Relaxed structures: Fr2YInI6

In Fr2YInI6, one I atom in 24 was replaced by Cl, Br or Te. All runs used one cell of 40 atoms, in which the atoms and the lattice relaxed.

Fr2YInI6 (Fm-3m), relaxed in PBEsol (VASP):
{"group": "Fm-3m", "cell": {"a": 12.463}, "sites": [["Fr", "8c", 0.25, 0.25, 0.25], ["I", "24e", 0, 0, 0.2392], ["In", "4b", 0, 0, 0.5], ["Y", "4a", 0, 0, 0]]}

Cl substituting for I in Fr2YInI6 (Fm-3m), 1 in 24, relaxed in r2SCAN (VASP):
{"group": "P4mm", "cell": {"a": 12.684, "c": 12.546}, "sites": [["Cl", "1b", 0.5, 0.5, 0.2188], ["Fr", "4d", 0.2473, 0.2473, 0.2477], ["Fr", "4d", 0.2548, 0.2548, 0.7511], ["I", "1a", 0, 0, 0.2405], ["I", "1a", 0, 0, 0.7623], ["I", "1b", 0.5, 0.5, 0.7635], ["I", "2c", 0, 0.5, 0.2601], ["I", "2c", 0, 0.5, 0.7383], ["I", "4e", 0, 0.2382, 0.0022], ["I", "4e", 0, 0.2621, 0.4989], ["I", "4f", 0.2387, 0.5, 0.4994], ["I", "4f", 0.2617, 0.5, 0.0066], ["In", "1a", 0, 0, 0.5022], ["In", "1b", 0.5, 0.5, 0.4817], ["In", "2c", 0, 0.5, 0.9995], ["Y", "1a", 0, 0, 0.0008], ["Y", "1b", 0.5, 0.5, 0.0132], ["Y", "2c", 0, 0.5, 0.4989]]}

Cl substituting for I in Fr2YInI6 (Fm-3m), 1 in 24, relaxed in PBEsol (VASP) (doubtful: this method may have relaxed the cell to another structure than the given one):
{"group": "P4mm", "cell": {"a": 12.476, "c": 12.436}, "sites": [["Cl", "1b", 0.5, 0.5, 0.1941], ["Fr", "4d", 0.2324, 0.2324, 0.2623], ["Fr", "4d", 0.2692, 0.2692, 0.7406], ["I", "1a", 0, 0, 0.2661], ["I", "1a", 0, 0, 0.7864], ["I", "1b", 0.5, 0.5, 0.7354], ["I", "2c", 0, 0.5, 0.261], ["I", "2c", 0, 0.5, 0.7377], ["I", "4e", 0, 0.2391, 0.0345], ["I", "4e", 0, 0.2605, 0.4983], ["I", "4f", 0.2404, 0.5, 0.4998], ["I", "4f", 0.2609, 0.5, 0.9705], ["In", "1a", 0, 0, 0.5282], ["In", "1b", 0.5, 0.5, 0.457], ["In", "2c", 0, 0.5, 0.9997], ["Y", "1a", 0, 0, 0.0235], ["Y", "1b", 0.5, 0.5, 0.9902], ["Y", "2c", 0, 0.5, 0.4992]]}

Br substituting for I in Fr2YInI6 (Fm-3m), 1 in 24, relaxed in r2SCAN (VASP):
{"group": "P4mm", "cell": {"a": 12.683, "c": 12.586}, "sites": [["Br", "1b", 0.5, 0.5, 0.2279], ["Fr", "4d", 0.25, 0.25, 0.2492], ["Fr", "4d", 0.2517, 0.2517, 0.7509], ["I", "1a", 0, 0, 0.2387], ["I", "1a", 0, 0, 0.7612], ["I", "1b", 0.5, 0.5, 0.7632], ["I", "2c", 0, 0.5, 0.2607], ["I", "2c", 0, 0.5, 0.7385], ["I", "4e", 0, 0.2382, 0.0001], ["I", "4e", 0, 0.262, 0.4998], ["I", "4f", 0.2383, 0.5, 0.4992], ["I", "4f", 0.2618, 0.5, 0.0044], ["In", "1a", 0, 0, 0.5002], ["In", "1b", 0.5, 0.5, 0.4896], ["In", "2c", 0, 0.5, 0.9998], ["Y", "1a", 0, 0, 0.9998], ["Y", "1b", 0.5, 0.5, 0.0079], ["Y", "2c", 0, 0.5, 0.4994]]}

Br substituting for I in Fr2YInI6 (Fm-3m), 1 in 24, relaxed in PBEsol (VASP):
{"group": "P4mm", "cell": {"a": 12.467, "c": 12.371}, "sites": [["Br", "1b", 0.5, 0.5, 0.2291], ["Fr", "4d", 0.2499, 0.2499, 0.2496], ["Fr", "4d", 0.2513, 0.2513, 0.7509], ["I", "1a", 0, 0, 0.2399], ["I", "1a", 0, 0, 0.76], ["I", "1b", 0.5, 0.5, 0.7613], ["I", "2c", 0, 0.5, 0.2599], ["I", "2c", 0, 0.5, 0.7397], ["I", "4e", 0, 0.2393, 0.0001], ["I", "4e", 0, 0.2608, 0.5], ["I", "4f", 0.2396, 0.5, 0.4999], ["I", "4f", 0.2606, 0.5, 0.0034], ["In", "1a", 0, 0, 0.5001], ["In", "1b", 0.5, 0.5, 0.4889], ["In", "2c", 0, 0.5, 0.9998], ["Y", "1a", 0, 0, 0.9998], ["Y", "1b", 0.5, 0.5, 0.0074], ["Y", "2c", 0, 0.5, 0.4996]]}
